Relaxed point defects in La2GaPd (P21/m)

Each is one defect in a periodic cell, named by the atoms that it adds and removes. Nearby atoms may have rearranged, and its site needn't be the most stable one. Unless it was free, the lattice is the bulk crystal's, which may come from another functional.

One interstitial H atom (Ga4HLa8Pd4), relaxed in r2SCAN with the lattice free:
17
Lattice="0.4295 0 -12.2585 0.6442 -4.3032 -18.3878 -7.539 0.0001 -18.2407" pbc="T T T"
Ga -6.406 -3.195 -39.003
La -5.259 -3.35 -35.847
Ga -6.621 -3.277 -32.874
Pd -2.497 -3.221 -31.485
H -6.012 -1.084 -30.941
La -5.474 -3.122 -29.718
La -1.609 -3.248 -28.382
La -4.427 -1.084 -26.523
Pd -2.712 -3.251 -25.356
Pd -3.558 -1.084 -23.506
La -1.824 -3.224 -22.253
La -4.731 -1.084 -20.444
La -0.816 -1.084 -19.171
Pd -3.681 -1.084 -17.287
Ga 0.366 -1.084 -16.115
La -0.901 -1.084 -13.044
Ga 0.095 -1.084 -9.902
